Relaxed structures: KLiMgO2

Films of KLiMgO2 were cut with (100) or (110) faces. Each has the bulk's composition, and bare surfaces. Indices refer to the conventional cell of the ordered crystal (C2/m). The in-plane lattice was held at the bulk's, and all atoms relaxed.

KLiMgO2 (C2/m), relaxed in r2SCAN+D4:
{"group": "C2/m", "cell": {"a": 10.787, "b": 3.34, "c": 8.235, "beta": 120.2}, "sites": [["K", "4i", 0.1607, 0, 0.1309], ["Li", "4i", 0.1638, 0.5, 0.4471], ["Mg", "4i", 0.041, 0, 0.6807], ["O", "4i", 0.0402, 0.5, 0.8047], ["O", "4i", 0.1559, 0, 0.5551]]}

The (100) surface of KLiMgO2 (C2/m), 9.3 Å film, relaxed in HSE06:
20
Lattice="8.2748 0 0 0 3.3519 0 0 0 21.5923" pbc="T T F"
Mg 2.888 0 6.685
O 1.937 1.676 6.797
O 4.573 0 7.586
K 8.168 0 7.568
Li 5.277 1.676 7.684
Li 5.615 0 9.225
O 6.52 1.676 9.302
K 2.944 1.676 9.356
O 0.884 0 10.447
Mg 8.149 1.676 10.429
O 4.608 0 11.146
Mg 5.617 1.676 11.163
K 2.548 1.676 12.236
O 7.246 1.676 12.29
Li 8.151 0 12.367
Li 0.214 1.676 13.909
O 0.918 0 14.006
K 5.599 0 14.024
O 3.555 1.676 14.795
Mg 2.603 0 14.907

The (100) surface of KLiMgO2 (C2/m), 9.3 Å film, relaxed in PBEsol:
20
Lattice="8.2401 0 0 0 3.3506 0 0 0 21.5923" pbc="T T F"
Mg 2.833 0 6.707
O 1.867 1.675 6.836
O 4.527 0 7.603
K 8.108 0 7.594
Li 5.245 1.675 7.671
Li 5.568 0 9.235
O 6.488 1.675 9.295
K 2.926 1.675 9.365
Mg 8.122 1.675 10.421
O 0.902 0 10.453
O 4.566 0 11.139
Mg 5.587 1.675 11.171
K 2.543 1.675 12.227
O 7.221 1.675 12.298
Li 8.14 0 12.357
Li 0.224 1.675 13.921
O 0.941 0 13.989
K 5.6 0 13.998
O 3.601 1.675 14.756
Mg 2.635 0 14.886

The (100) surface of KLiMgO2 (C2/m), 9.3 Å film, relaxed in r2SCAN:
20
Lattice="8.2581 0 0 0 3.3481 0 0 0 21.5923" pbc="T T F"
Mg 2.859 0 6.697
O 1.902 1.674 6.819
O 4.543 0 7.603
K 8.126 0 7.576
Li 5.263 1.674 7.682
Li 5.586 0 9.237
O 6.502 1.674 9.303
K 2.935 1.674 9.365
O 0.889 0 10.449
Mg 8.134 1.674 10.422
O 4.592 0 11.143
Mg 5.604 1.674 11.17
K 2.545 1.674 12.227
O 7.237 1.674 12.289
Li 8.153 0 12.355
Li 0.217 1.674 13.911
O 0.937 0 13.989
K 5.612 0 14.016
O 3.578 1.674 14.773
Mg 2.622 0 14.896

The (100) surface of KLiMgO2 (C2/m), 9.3 Å film, relaxed in r2SCAN+D4:
20
Lattice="8.2373 0 0 0 3.3404 0 0 0 21.5923" pbc="T T F"
Mg 2.847 0 6.704
O 1.888 1.67 6.828
O 4.532 0 7.607
K 8.097 0 7.577
Li 5.252 1.67 7.686
Li 5.568 0 9.242
O 6.484 1.67 9.305
K 2.927 1.67 9.369
Mg 8.115 1.67 10.421
O 0.891 0 10.45
O 4.575 0 11.142
Mg 5.589 1.67 11.171
K 2.539 1.67 12.224
O 7.22 1.67 12.287
Li 8.136 0 12.35
Li 0.214 1.67 13.906
O 0.935 0 13.985
K 5.607 0 14.016
O 3.578 1.67 14.764
Mg 2.62 0 14.888

The (110) surface of KLiMgO2 (C2/m), 9.5 Å film, relaxed in HSE06:
30
Lattice="5.6656 -0.0107 0 -1.7064 7.277 0 0 0 22.2" pbc="T T F"
O 3.613 3.885 6.622
K -1.323 6.35 6.576
Mg 1.826 4.153 7.041
K 3.198 1.331 7.171
Li -0.614 3.496 7.487
O 0.902 2.517 7.624
O 1.897 6.026 7.684
Li 3.482 4.679 8.547
O -0.453 4.645 9.061
Mg 0.747 3.062 9.525
Mg 1.134 5.679 9.457
O 2.373 4.099 9.925
K 3.857 7.057 10.513
Li 4.274 3.991 10.561
O -0.163 2.283 11.055
O 1.15 6.637 11.145
Li 2.378 4.919 11.639
K 2.795 1.852 11.687
O 4.28 4.811 12.275
Mg -0.147 3.242 12.743
Mg 0.24 5.858 12.675
O 1.44 4.275 13.139
Li 3.17 4.231 13.653
O 4.755 2.883 14.516
O 0.085 6.404 14.576
Li 1.6 5.425 14.713
K 5.161 0.302 15.029
Mg -0.839 4.768 15.159
K 2.31 2.57 15.624
O 3.04 5.025 15.578

The (110) surface of KLiMgO2 (C2/m), 9.5 Å film, relaxed in PBEsol:
30
Lattice="5.6683 0 0 -1.6936 7.218 0 0 0 22.2" pbc="T T F"
O 3.614 3.878 6.604
K -1.331 6.325 6.584
Mg 1.815 4.141 7.02
K 3.192 1.333 7.169
Li -0.618 3.457 7.473
O 0.909 2.479 7.603
O 1.943 6.011 7.704
Li 3.478 4.676 8.535
O -0.443 4.618 9.035
Mg 0.766 3.023 9.51
Mg 1.142 5.655 9.464
O 2.388 4.065 9.932
Li 4.288 3.958 10.548
K 3.862 7.002 10.507
O -0.171 2.255 11.037
O 1.175 6.599 11.163
K 2.81 1.852 11.693
Li 2.384 4.896 11.652
O 4.284 4.789 12.268
Mg -0.138 3.199 12.736
Mg 0.238 5.831 12.69
O 1.447 4.236 13.165
Li 3.195 4.178 13.665
O 4.729 2.843 14.496
O 0.095 6.375 14.597
Li 1.622 5.397 14.727
K 5.174 0.303 15.031
Mg -0.811 4.713 15.18
K 2.335 2.529 15.616
O 3.058 4.976 15.596

The (110) surface of KLiMgO2 (C2/m), 9.5 Å film, relaxed in r2SCAN:
30
Lattice="5.6598 -0.0025 0 -1.6942 7.2461 0 0 0 22.2" pbc="T T F"
O 3.626 3.885 6.612
K -1.267 6.36 6.617
Mg 1.832 4.138 7.01
K 3.242 1.329 7.204
Li -0.602 3.483 7.488
O 0.916 2.494 7.619
O 1.918 6 7.698
Li 3.472 4.677 8.537
O -0.447 4.627 9.054
Mg 0.761 3.04 9.52
Mg 1.141 5.656 9.464
O 2.379 4.079 9.934
K 3.866 7.024 10.489
Li 4.271 3.967 10.552
O -0.162 2.272 11.049
O 1.161 6.615 11.151
Li 2.387 4.918 11.648
K 2.792 1.86 11.711
O 4.279 4.805 12.266
Mg -0.142 3.231 12.736
Mg 0.237 5.847 12.68
O 1.446 4.26 13.146
Li 3.187 4.207 13.663
O 4.74 2.884 14.502
O 0.083 6.393 14.581
Li 1.601 5.404 14.712
K 5.111 0.31 14.996
Mg -0.833 4.749 15.19
K 2.266 2.527 15.583
O 3.033 4.999 15.588

The (110) surface of KLiMgO2 (C2/m), 9.5 Å film, relaxed in r2SCAN+D4:
30
Lattice="5.6438 -0.0011 0 -1.6876 7.2262 0 0 0 22.2" pbc="T T F"
O 3.621 3.861 6.612
K -1.255 6.335 6.614
Mg 1.828 4.108 7.012
K 3.247 1.315 7.246
Li -0.599 3.462 7.498
O 0.914 2.467 7.632
O 1.923 5.97 7.704
Li 3.459 4.666 8.538
O -0.445 4.607 9.055
Mg 0.761 3.021 9.528
Mg 1.139 5.634 9.465
O 2.375 4.06 9.941
K 3.858 7.005 10.475
Li 4.257 3.952 10.552
O -0.164 2.26 11.057
O 1.162 6.603 11.143
Li 2.385 4.91 11.648
K 2.784 1.857 11.725
O 4.266 4.802 12.259
Mg -0.141 3.229 12.735
Mg 0.237 5.842 12.672
O 1.443 4.256 13.145
Li 3.182 4.196 13.662
O 4.719 2.892 14.496
O 0.084 6.397 14.568
Li 1.597 5.401 14.702
K 5.082 0.321 14.954
Mg -0.83 4.755 15.188
K 2.253 2.529 15.586
O 3.021 5.001 15.588
